Relaxed structures from a DFT study of interstitial Ni in SiGe (F-43m)

They can include metastable forms and reference structures, such as a clean host or a free molecule. Learned potentials proposed many of the starting structures, and made any amorphous part.

A periodic cell (Ge128NiSi128), relaxed in HSE06:
257
Lattice="-11.1025 11.1025 11.1025 11.1025 -11.1025 11.1025 11.1025 11.1025 -11.1025" pbc="T T T"
Si 9.714 9.714 -9.714
Ge 8.326 8.327 -8.327
Si 9.714 6.94 -6.94
Si 6.939 9.714 -6.938
Ge 8.327 5.552 -5.553
Ge 13.877 5.551 -5.552
Ge 11.101 8.329 -5.553
Ge 8.326 11.103 -5.552
Ge 5.555 8.324 -5.548
Si 4.162 4.164 -4.163
Si 9.715 4.166 -4.167
Si 15.265 4.164 -4.164
Si 6.941 6.937 -4.161
Si 12.49 6.942 -4.166
Si 4.171 9.711 -4.157
Si 9.714 9.716 -4.164
Si 6.938 12.491 -4.165
Si 4.162 15.266 -4.164
Ge 2.776 2.775 -2.774
Ge 8.323 2.781 -2.783
Ge 13.878 2.776 -2.776
Ge 19.428 2.771 -2.773
Ge 16.654 5.548 -2.773
Ge 5.551 5.55 -2.774
Ge 11.102 5.555 -2.779
Ge 2.775 8.326 -2.776
Ge 8.328 8.329 -2.777
Ge 5.555 11.103 -2.772
Ge 2.778 13.878 -2.773
Si 4.164 1.389 -1.386
Si 15.268 1.388 -1.389
Si 20.816 1.385 -1.386
Si 1.388 4.164 -1.388
Si 6.937 4.162 -1.386
Si 12.49 4.168 -1.392
Si 4.162 6.938 -1.388
Si 9.715 6.943 -1.39
Si 1.394 9.711 -1.379
Si 6.941 9.716 -1.386
Si 4.165 12.49 -1.385
Si 1.387 15.266 -1.388
Si 6.938 15.264 -1.389
Si 4.158 18.041 -1.392
Ge 13.877 0.003 -0.001
Ge 19.429 -0.001 0.001
Ge 5.558 2.769 0.007
Ge 11.088 2.788 -0.013
Ge 16.654 2.774 0.001
Ge 2.776 5.55 0
Ge 8.323 5.559 -0.006
Ge 13.878 5.552 0
Ge 0.002 8.324 0.004
Ge 5.549 8.33 -0.002
Ge 11.102 8.327 0.001
Ge 2.778 11.103 0.004
Ge 8.328 11.103 0.001
Ge 5.552 13.877 0.001
Ge 2.775 16.653 0
Ge 0 19.429 0.001
Si 4.15 -1.384 1.382
Si 15.265 -1.386 1.388
Si 1.383 1.391 1.385
Si 6.95 1.377 1.399
Si 12.486 1.41 1.365
Si 18.042 1.387 1.389
Si -1.389 4.162 1.39
Si 4.164 4.162 1.387
Si 9.71 4.177 1.382
Si 15.268 4.164 1.388
Si 1.389 6.937 1.391
Si 6.936 6.943 1.385
Si 12.491 6.939 1.389
Si -1.387 9.714 1.389
Si 4.164 9.716 1.39
Si 9.715 9.715 1.388
Si 1.385 12.491 1.387
Si 6.94 12.49 1.389
Si -1.389 15.266 1.388
Si 4.162 15.264 1.388
Si 1.387 18.04 1.389
Ge 2.775 -2.776 2.776
Ge 13.891 -2.783 2.781
Ge -0.001 0.001 2.775
Ge 5.531 0 2.776
Ge 11.168 0.005 2.771
Ge 16.654 -0.001 2.777
Ge -2.776 2.774 2.777
Ge 2.767 2.781 2.772
Ge 8.327 2.795 2.776
Ge 13.877 2.777 2.772
Ge -0.003 5.552 2.777
Ge 5.545 5.559 2.772
Ge 11.103 5.552 2.776
Ge -2.776 8.327 2.776
Ge 2.774 8.329 2.777
Ge 8.325 8.327 2.775
Ge -0.001 11.103 2.776
Ge 5.552 11.103 2.777
Ge -2.775 13.877 2.776
Ge 2.773 13.877 2.775
Ge -0.001 16.653 2.776
Ni 8.863 -0.537 3.313
Si 4.165 -4.165 4.163
Si 1.387 -1.387 4.162
Si 6.905 -1.395 4.171
Si 12.512 -1.395 4.171
Si -1.388 1.387 4.164
Si 4.15 1.394 4.16
Si 9.722 1.421 4.171
Si 15.265 1.387 4.162
Si -4.164 4.164 4.163
Si 1.383 4.166 4.164
Si 6.933 4.177 4.16
Si 12.491 4.162 4.163
Si -1.39 6.94 4.164
Si 4.16 6.943 4.164
Si 9.713 6.94 4.162
Si -4.164 9.714 4.164
Si 1.386 9.716 4.164
Si 6.939 9.715 4.164
Si -1.388 12.49 4.164
Si 4.162 12.49 4.163
Si -4.161 15.265 4.163
Si 1.387 15.265 4.164
Ge 11.095 -2.769 5.545
Ge 5.538 2.788 5.538
Ge 16.652 2.776 5.549
Ge 11.1 8.328 5.55
Ge 5.55 13.879 5.549
Ge 13.877 -5.551 5.553
Ge 5.554 -2.792 5.568
Ge 2.775 -0.001 5.552
Ge 8.322 0.005 5.618
Ge 13.891 -0.005 5.559
Ge 0 2.775 5.552
Ge 11.119 2.772 5.568
Ge -2.776 5.551 5.551
Ge 2.772 5.555 5.551
Ge 8.327 5.552 5.552
Ge 13.877 5.552 5.551
Ge -5.551 8.326 5.552
Ge -0.002 8.329 5.551
Ge 5.552 8.327 5.552
Ge -2.777 11.104 5.551
Ge 2.776 11.102 5.551
Ge 8.326 11.103 5.551
Ge 0 13.877 5.552
Si 9.718 -6.948 6.946
Si 6.95 -4.173 6.949
Si 12.486 -4.159 6.935
Si 4.165 -1.388 6.94
Si 1.387 1.387 6.94
Si 6.916 1.41 6.936
Si 12.499 1.376 6.949
Si -1.388 4.163 6.939
Si 4.158 4.168 6.94
Si 9.714 4.162 6.94
Si -4.163 6.938 6.939
Si 1.385 6.942 6.939
Si 6.939 6.939 6.94
Si 12.487 6.939 6.937
Si -1.39 9.716 6.939
Si 4.164 9.715 6.939
Si 9.713 9.715 6.938
Si -4.167 12.493 6.935
Si 1.388 12.489 6.939
Si 6.938 12.491 6.937
Si 9.721 -1.395 6.961
Ge 11.103 -5.551 8.327
Ge 2.774 -2.775 8.327
Ge 8.331 -2.783 8.34
Ge -0.001 0 8.328
Ge 5.55 0.003 8.326
Ge 11.109 -0.005 8.34
Ge -2.777 2.775 8.325
Ge 2.775 2.776 8.328
Ge 8.323 2.777 8.326
Ge -5.552 5.551 8.327
Ge -0.001 5.551 8.326
Ge 5.551 5.552 8.328
Ge 11.101 5.552 8.327
Ge -2.775 8.326 8.327
Ge 2.775 8.328 8.326
Ge 8.327 8.327 8.328
Ge 13.874 8.327 8.323
Ge -5.558 11.106 8.319
Ge 0 11.102 8.327
Ge 5.552 11.103 8.325
Ge 11.1 11.101 8.326
Si 6.939 -6.941 9.717
Si 4.163 -4.163 9.714
Si 9.718 -4.17 9.723
Si 1.387 -1.388 9.716
Si 6.939 -1.386 9.714
Si -1.389 1.388 9.714
Si 4.162 1.388 9.717
Si 9.712 1.387 9.714
Si 1.387 4.164 9.715
Si 6.938 4.164 9.717
Si -1.388 6.938 9.717
Si 4.162 6.94 9.715
Si 9.714 6.94 9.716
Si -4.17 9.719 9.702
Si 1.388 9.715 9.717
Si 6.939 9.715 9.714
Si 12.486 9.714 9.712
Si -1.392 12.496 9.702
Ge 11.099 -8.325 11.101
Ge 8.326 -5.554 11.107
Ge 5.55 -2.774 11.101
Ge 2.773 0.001 11.103
Ge 8.327 -0.001 11.103
Ge -0.003 2.777 11.102
Ge 5.552 2.774 11.104
Ge 11.1 2.776 11.101
Ge 2.778 5.548 11.103
Ge -2.78 5.552 11.102
Ge 8.326 5.553 11.103
Ge -5.565 8.341 11.09
Ge 0.016 8.31 11.106
Ge 5.549 8.329 11.102
Ge -8.335 11.106 11.097
Ge -2.776 11.102 11.083
Si 6.938 -4.162 12.489
Si 4.162 -1.387 12.49
Si 1.385 1.389 12.49
Si 6.94 1.387 12.491
Si -1.39 4.164 12.491
Si 4.165 4.161 12.491
Si -4.187 6.943 12.468
Si 1.397 6.93 12.502
Si 6.938 6.941 12.49
Si -1.381 9.707 12.457
Ge 5.552 -5.55 13.878
Ge 2.776 -2.775 13.879
Ge -0.001 0 13.878
Ge 5.552 -0.001 13.878
Ge -2.775 2.775 13.879
Ge 2.778 2.771 13.878
Ge 0.007 5.538 13.883
Ge 5.555 5.548 13.878
Ge -5.553 5.552 13.875
Ge -2.781 8.261 13.874
Si 4.164 -4.163 15.266
Si 1.386 -1.388 15.265
Si -1.387 1.387 15.267
Si 4.164 1.385 15.265
Si -4.163 4.164 15.264
Si 1.394 4.155 15.269
Si -1.381 6.917 15.273
Si 4.171 6.932 15.269
Ge 2.774 -0.001 16.652
Ge 0.002 2.771 16.657
Ge 5.549 2.778 16.651
Ge -2.771 5.538 16.661
Si 4.16 -1.389 18.038
Si 1.389 1.385 18.044

A periodic cell (Ge128NiSi128), relaxed in DD-r2SCAN (7.7% exact exchange):
257
Lattice="-11.0769 11.0769 11.0769 11.0769 -11.0769 11.0769 11.0769 11.0769 -11.0769" pbc="T T T"
Si 9.692 9.692 -9.691
Ge 8.307 8.308 -8.308
Si 9.692 6.924 -6.924
Si 6.923 9.691 -6.922
Ge 8.308 5.54 -5.541
Ge 13.845 5.539 -5.539
Ge 5.542 8.305 -5.535
Ge 11.076 8.309 -5.54
Ge 8.307 11.077 -5.539
Si 4.153 4.154 -4.153
Si 9.693 4.157 -4.158
Si 15.23 4.154 -4.154
Si 6.926 6.921 -4.152
Si 12.461 6.925 -4.156
Si 9.692 9.694 -4.155
Si 6.922 12.462 -4.155
Si 4.153 15.231 -4.154
Si 4.162 9.689 -4.146
Ge 2.77 2.769 -2.768
Ge 8.304 2.775 -2.777
Ge 13.846 2.769 -2.769
Ge 19.383 2.765 -2.766
Ge 5.538 5.538 -2.768
Ge 11.076 5.542 -2.772
Ge 16.615 5.536 -2.766
Ge 2.769 8.306 -2.768
Ge 8.308 8.31 -2.77
Ge 5.542 11.077 -2.766
Ge 2.771 13.846 -2.766
Si 4.154 1.386 -1.383
Si 15.232 1.385 -1.385
Si 20.768 1.382 -1.383
Si 1.385 4.154 -1.384
Si 6.921 4.153 -1.383
Si 12.462 4.158 -1.389
Si 4.153 6.922 -1.384
Si 9.693 6.927 -1.387
Si 1.391 9.689 -1.375
Si 6.925 9.693 -1.383
Si 4.155 12.461 -1.382
Si 1.384 15.231 -1.385
Si 6.922 15.229 -1.385
Si 4.149 17.999 -1.389
Ge 13.845 0.004 0
Ge 19.384 -0.002 0.002
Ge 5.543 2.764 0.006
Ge 11.063 2.781 -0.012
Ge 16.616 2.768 0.001
Ge 2.77 5.538 0.001
Ge 8.304 5.547 -0.006
Ge 13.846 5.539 0
Ge 0.002 8.305 0.005
Ge 5.536 8.311 -0.001
Ge 11.077 8.307 0.001
Ge 2.772 11.077 0.005
Ge 8.309 11.077 0.002
Ge 5.539 13.845 0.001
Ge 2.768 16.615 0
Ge 0 19.384 0.001
Si 4.14 -1.381 1.378
Si 15.23 -1.383 1.386
Si 1.38 1.387 1.382
Si 6.932 1.376 1.394
Si 12.456 1.406 1.364
Si 18 1.383 1.386
Si -1.386 4.152 1.388
Si 4.154 4.153 1.384
Si 9.688 4.168 1.379
Si 15.232 4.154 1.385
Si 1.386 6.921 1.388
Si 6.92 6.927 1.382
Si 12.462 6.923 1.386
Si -1.384 9.691 1.386
Si 4.155 9.693 1.388
Si 9.692 9.692 1.385
Si 1.382 12.462 1.384
Si 6.924 12.461 1.386
Si -1.386 15.231 1.385
Si 4.153 15.229 1.385
Si 1.384 17.999 1.386
Ge 2.768 -2.77 2.77
Ge -0.001 0.001 2.769
Ge 5.516 0.001 2.768
Ge 11.143 0.002 2.768
Ge 16.616 -0.001 2.77
Ge -2.77 2.768 2.771
Ge 2.761 2.775 2.766
Ge 8.306 2.791 2.768
Ge 13.845 2.77 2.766
Ge -0.003 5.54 2.771
Ge 5.532 5.547 2.766
Ge 11.077 5.539 2.77
Ge -2.77 8.308 2.769
Ge 2.768 8.31 2.771
Ge 8.306 8.308 2.769
Ge -0.001 11.077 2.769
Ge 5.539 11.077 2.771
Ge -2.768 13.845 2.769
Ge 2.767 13.845 2.769
Ge -0.001 16.615 2.77
Ni 8.844 -0.537 3.306
Si 4.156 -4.155 4.154
Si 1.384 -1.384 4.153
Si 6.89 -1.389 4.159
Si 12.485 -1.394 4.163
Si -1.385 1.384 4.155
Si 4.14 1.391 4.15
Si 9.697 1.417 4.159
Si 15.23 1.384 4.152
Si -4.154 4.154 4.153
Si 1.38 4.157 4.155
Si 6.916 4.168 4.15
Si 12.462 4.152 4.154
Si -1.387 6.924 4.154
Si 4.15 6.927 4.155
Si 9.691 6.923 4.153
Si -4.154 9.692 4.154
Si 1.383 9.694 4.154
Si 6.923 9.692 4.155
Si -1.385 12.461 4.154
Si 4.153 12.461 4.153
Si -4.152 15.229 4.153
Si 1.384 15.23 4.154
Ge 13.846 -5.539 5.54
Ge 11.072 -2.765 5.534
Ge 2.768 -0.001 5.539
Ge 13.859 -0.005 5.547
Ge 0 2.768 5.539
Ge 5.526 2.781 5.525
Ge 16.614 2.77 5.537
Ge -2.77 5.538 5.538
Ge 2.765 5.542 5.539
Ge 8.308 5.539 5.539
Ge 13.845 5.539 5.538
Ge -5.538 8.307 5.539
Ge -0.002 8.309 5.538
Ge 5.539 8.307 5.539
Ge 11.075 8.308 5.537
Ge -2.771 11.078 5.538
Ge 2.769 11.077 5.538
Ge 8.307 11.077 5.538
Ge 0 13.845 5.539
Ge 5.537 13.847 5.537
Ge 5.543 -2.784 5.554
Ge 8.305 0.002 5.605
Ge 11.091 2.764 5.554
Si 9.695 -6.932 6.931
Si 6.934 -4.163 6.932
Si 12.458 -4.151 6.921
Si 4.156 -1.385 6.924
Si 9.701 -1.394 6.947
Si 1.384 1.384 6.925
Si 6.901 1.406 6.918
Si 12.47 1.373 6.932
Si -1.385 4.153 6.923
Si 4.149 4.158 6.924
Si 9.692 4.152 6.924
Si -4.154 6.922 6.923
Si 1.382 6.925 6.923
Si 6.923 6.923 6.925
Si 12.459 6.923 6.921
Si -1.386 9.693 6.923
Si 4.154 9.692 6.923
Si 9.69 9.692 6.922
Si -4.157 12.464 6.919
Si 1.385 12.461 6.923
Si 6.922 12.462 6.922
Ge 11.078 -5.539 8.308
Ge 2.768 -2.769 8.308
Ge 8.312 -2.777 8.322
Ge -0.001 0 8.309
Ge 5.537 0.004 8.307
Ge 11.084 -0.005 8.322
Ge -2.77 2.768 8.307
Ge 2.768 2.769 8.309
Ge 8.304 2.77 8.307
Ge -5.539 5.538 8.308
Ge -0.001 5.539 8.307
Ge 5.538 5.539 8.309
Ge 11.076 5.539 8.308
Ge -2.769 8.307 8.308
Ge 2.768 8.308 8.307
Ge 8.307 8.308 8.309
Ge 13.842 8.308 8.305
Ge -5.545 11.08 8.3
Ge 0 11.076 8.308
Ge 5.539 11.077 8.307
Ge 11.074 11.076 8.307
Si 6.923 -6.925 9.695
Si 4.153 -4.153 9.692
Si 9.695 -4.161 9.702
Si 1.384 -1.385 9.693
Si 6.923 -1.383 9.692
Si -1.386 1.385 9.692
Si 4.153 1.385 9.695
Si 9.69 1.384 9.692
Si 1.383 4.154 9.693
Si 6.922 4.154 9.695
Si -1.385 6.922 9.695
Si 4.153 6.924 9.693
Si 9.692 6.923 9.693
Si -4.161 9.696 9.679
Si 1.385 9.692 9.695
Si 6.923 9.693 9.692
Si 12.457 9.691 9.69
Si -1.389 12.468 9.679
Ge 11.073 -8.306 11.075
Ge 8.307 -5.542 11.082
Ge 5.537 -2.767 11.076
Ge 2.767 0.001 11.078
Ge 8.308 -0.001 11.078
Ge -0.002 2.77 11.077
Ge 5.539 2.768 11.078
Ge 11.075 2.77 11.076
Ge -2.773 5.539 11.077
Ge 2.771 5.536 11.078
Ge 8.307 5.54 11.078
Ge -5.551 8.321 11.065
Ge 0.015 8.292 11.082
Ge 5.537 8.309 11.076
Ge -8.316 11.08 11.071
Ge -2.771 11.078 11.056
Si -4.176 6.928 12.44
Si -1.38 9.687 12.429
Si 6.922 -4.152 12.461
Si 4.153 -1.384 12.462
Si 1.382 1.385 12.462
Si 6.924 1.383 12.462
Si -1.387 4.154 12.462
Si 4.155 4.152 12.463
Si 1.393 6.914 12.474
Si 6.922 6.925 12.462
Ge 5.539 -5.537 13.846
Ge 2.769 -2.769 13.847
Ge -0.001 0 13.846
Ge 5.539 -0.002 13.846
Ge -2.769 2.768 13.847
Ge 2.772 2.765 13.846
Ge -5.54 5.539 13.843
Ge 5.542 5.535 13.846
Ge -2.772 8.241 13.844
Ge 0.007 5.525 13.852
Ge 2.782 8.3 13.852
Si 4.154 -4.154 15.231
Si 1.383 -1.385 15.229
Si -1.384 1.384 15.232
Si 4.155 1.382 15.23
Si 1.391 4.145 15.234
Si -4.154 4.154 15.229
Si -1.376 6.899 15.24
Si 4.162 6.916 15.234
Ge 2.768 -0.001 16.613
Ge 0.002 2.765 16.618
Ge 5.536 2.771 16.613
Ge -2.765 5.525 16.624
Si 4.15 -1.385 17.996
Si 1.386 1.381 18.002

A periodic cell (Ge128NiSi128), relaxed in r2SCAN:
257
Lattice="-11.0934 11.0934 11.0934 11.0934 -11.0934 11.0934 11.0934 11.0934 -11.0934" pbc="T T T"
Si 9.705 9.707 -9.706
Ge 8.318 8.321 -8.32
Ge 13.864 8.319 -8.319
Si 9.705 6.935 -6.935
Si 6.932 9.707 -6.932
Ge 8.32 5.548 -5.549
Ge 13.865 5.547 -5.547
Ge 5.55 8.317 -5.543
Ge 11.091 8.322 -5.548
Ge 8.319 11.094 -5.546
Si 4.159 4.16 -4.159
Si 9.707 4.163 -4.164
Si 15.252 4.161 -4.16
Si 6.935 6.932 -4.158
Si 12.479 6.936 -4.162
Si 4.168 9.703 -4.152
Si 9.706 9.709 -4.161
Si 6.931 12.48 -4.161
Si 4.158 15.253 -4.16
Ge 2.774 2.772 -2.772
Ge 13.866 2.773 -2.774
Ge 19.412 2.769 -2.769
Ge 5.547 5.545 -2.772
Ge 16.64 5.544 -2.77
Ge 11.092 5.55 -2.777
Ge 2.773 8.318 -2.772
Ge 8.32 8.322 -2.774
Ge 5.55 11.093 -2.769
Ge 2.775 13.866 -2.77
Ge 8.318 13.866 -2.773
Ge 5.545 16.638 -2.773
Si 4.16 1.387 -1.385
Si 15.255 1.388 -1.387
Si 20.798 1.384 -1.384
Si 1.387 4.159 -1.386
Si 6.931 4.158 -1.385
Si 12.48 4.165 -1.391
Si 4.159 6.932 -1.386
Si 9.707 6.937 -1.39
Si 1.393 9.703 -1.377
Si 6.935 9.707 -1.385
Si 4.161 12.478 -1.384
Si 6.931 15.251 -1.386
Si 4.154 18.025 -1.391
Ge 13.864 0.004 0
Ge 19.412 -0.001 0.002
Ge 5.552 2.766 0.006
Ge 11.079 2.785 -0.013
Ge 16.64 2.773 0.001
Ge 2.774 5.545 0.001
Ge 13.867 5.547 0
Ge 8.316 5.554 -0.006
Ge 0.002 8.317 0.006
Ge 5.544 8.322 -0.001
Ge 11.093 8.32 0.001
Ge 2.776 11.093 0.005
Ge 8.321 11.093 0.002
Ge 5.546 13.864 0.002
Ge 2.771 16.639 0.001
Ge -0.002 19.413 0.001
Si 15.251 -1.384 1.388
Si 1.381 1.389 1.385
Si 6.943 1.375 1.398
Si 12.473 1.408 1.366
Si 18.026 1.386 1.389
Si -1.388 4.159 1.391
Si 4.161 4.158 1.386
Si 9.702 4.173 1.38
Si 15.255 4.161 1.387
Si 1.388 6.931 1.391
Si 6.93 6.937 1.384
Si 12.481 6.933 1.388
Si -1.386 9.706 1.388
Si 4.161 9.707 1.39
Si 9.707 9.706 1.388
Si 1.384 12.48 1.386
Si 6.933 12.478 1.389
Si 4.158 15.251 1.387
Si 1.385 18.025 1.388
Ge 13.879 -2.781 2.779
Ge -0.002 0.001 2.773
Ge 5.522 0.001 2.772
Ge 11.158 0 2.772
Ge 16.64 0 2.774
Ge -2.774 2.773 2.776
Ge 2.764 2.78 2.771
Ge 8.318 2.795 2.772
Ge 13.865 2.774 2.769
Ge -0.003 5.548 2.776
Ge 11.093 5.547 2.774
Ge 5.54 5.554 2.77
Ge -2.774 8.321 2.774
Ge 2.771 8.322 2.775
Ge 8.318 8.32 2.773
Ge -0.001 11.094 2.774
Ge 5.547 11.092 2.776
Ge -2.773 13.866 2.774
Ge 2.77 13.865 2.773
Ge 8.319 13.865 2.775
Ge -0.002 16.64 2.774
Ni 8.846 -0.527 3.301
Si 4.161 -4.161 4.16
Si 1.385 -1.385 4.159
Si 6.898 -1.392 4.165
Si 12.502 -1.396 4.17
Si -1.388 1.387 4.162
Si 4.144 1.393 4.157
Si 9.71 1.42 4.165
Si 15.251 1.386 4.159
Si -4.161 4.161 4.16
Si 1.382 4.163 4.162
Si 6.926 4.174 4.156
Si 12.48 4.157 4.16
Si -1.389 6.935 4.161
Si 4.156 6.937 4.161
Si 9.705 6.933 4.159
Si -4.161 9.706 4.16
Si 1.385 9.708 4.16
Si 6.933 9.706 4.161
Si 12.478 9.706 4.159
Si -1.387 12.48 4.16
Si 4.159 12.48 4.16
Si -4.159 15.253 4.159
Si 1.385 15.253 4.16
Ge 13.866 -5.548 5.549
Ge 11.088 -2.77 5.543
Ge 2.771 0 5.548
Ge -0.001 2.773 5.549
Ge 5.533 2.786 5.534
Ge 16.638 2.774 5.545
Ge -2.774 5.546 5.548
Ge 8.32 5.547 5.548
Ge 13.865 5.547 5.546
Ge 2.769 5.55 5.547
Ge -5.546 8.319 5.547
Ge -0.003 8.322 5.547
Ge 5.547 8.32 5.548
Ge 11.091 8.32 5.545
Ge -2.775 11.095 5.546
Ge 2.773 11.093 5.547
Ge 8.319 11.093 5.547
Ge -0.001 13.866 5.547
Ge 5.545 13.868 5.545
Ge 5.55 -2.789 5.563
Ge 8.318 0.001 5.613
Ge 13.88 -0.006 5.555
Ge 11.108 2.768 5.562
Si 9.709 -6.943 6.942
Si 6.945 -4.169 6.943
Si 12.477 -4.158 6.932
Si 4.161 -1.386 6.935
Si 1.385 1.386 6.936
Si 6.911 1.408 6.928
Si 12.488 1.374 6.943
Si -1.388 4.159 6.935
Si 4.154 4.165 6.935
Si 9.705 4.157 6.935
Si -4.161 6.932 6.934
Si 1.383 6.936 6.934
Si 6.933 6.933 6.935
Si 12.477 6.933 6.931
Si -1.389 9.708 6.933
Si 4.16 9.707 6.933
Si 9.704 9.706 6.933
Si -4.164 12.483 6.929
Si 1.387 12.479 6.933
Si 6.932 12.481 6.932
Si 9.715 -1.396 6.958
Ge 11.094 -5.548 8.322
Ge 2.772 -2.772 8.32
Ge 8.325 -2.781 8.335
Ge -0.001 0 8.322
Ge 5.545 0.004 8.32
Ge 11.1 -0.006 8.334
Ge 2.772 2.774 8.322
Ge 8.315 2.774 8.319
Ge -0.002 5.548 8.321
Ge 5.545 5.547 8.321
Ge 11.091 5.547 8.32
Ge -2.774 8.319 8.32
Ge 2.771 8.321 8.32
Ge 8.319 8.321 8.321
Ge 13.862 8.32 8.317
Ge -5.554 11.096 8.312
Ge 0 11.093 8.319
Ge 5.546 11.095 8.319
Ge 11.09 11.092 8.32
Ge -2.777 13.873 8.311
Si 6.934 -6.935 9.71
Si 4.16 -4.159 9.707
Si 9.71 -4.167 9.717
Si 1.386 -1.386 9.708
Si 6.933 -1.384 9.706
Si -1.389 1.387 9.708
Si 4.159 1.388 9.709
Si 9.704 1.386 9.706
Si 1.384 4.161 9.708
Si 6.932 4.161 9.709
Si 12.478 4.159 9.706
Si -1.389 6.932 9.71
Si 4.158 6.935 9.707
Si 9.705 6.934 9.708
Si -4.169 9.709 9.693
Si 1.386 9.707 9.71
Si 6.932 9.708 9.707
Si 12.474 9.705 9.704
Si -1.392 12.486 9.693
Ge 11.089 -8.318 11.093
Ge 8.319 -5.55 11.099
Ge 5.546 -2.771 11.093
Ge 2.771 0.001 11.095
Ge 8.32 0 11.095
Ge -0.003 2.775 11.094
Ge 5.547 2.773 11.095
Ge 11.09 2.774 11.092
Ge -2.779 5.547 11.095
Ge 2.774 5.545 11.094
Ge 8.318 5.549 11.094
Ge -5.561 8.333 11.082
Ge 0.014 8.304 11.099
Ge 5.544 8.323 11.093
Ge -8.33 11.096 11.087
Ge -2.776 11.094 11.071
Si -1.384 9.701 12.447
Si 6.933 -4.158 12.48
Si 4.159 -1.385 12.481
Si 1.384 1.388 12.481
Si 6.933 1.386 12.481
Si -1.39 4.16 12.482
Si 4.161 4.159 12.482
Si 9.704 4.161 12.48
Si -4.183 6.939 12.46
Si 1.394 6.924 12.494
Si 6.931 6.936 12.48
Si -6.949 9.71 12.474
Ge 5.547 -5.545 13.867
Ge 2.774 -2.773 13.867
Ge -0.001 0 13.867
Ge 5.547 -0.001 13.867
Ge 2.776 2.769 13.867
Ge -5.549 5.547 13.864
Ge 0.006 5.532 13.873
Ge 5.55 5.544 13.867
Ge -2.776 8.254 13.867
Si 4.16 -4.16 15.254
Si -1.387 1.385 15.255
Si 4.16 1.384 15.253
Si -4.161 4.16 15.253
Si 1.393 4.151 15.258
Si -1.379 6.909 15.264
Si 4.167 6.926 15.258
Ge 2.771 -0.001 16.638
Ge 0.002 2.768 16.644
Ge 5.544 2.775 16.637
Ge -2.769 5.532 16.649
Si 4.156 -1.388 18.023
Si 1.388 1.383 18.03
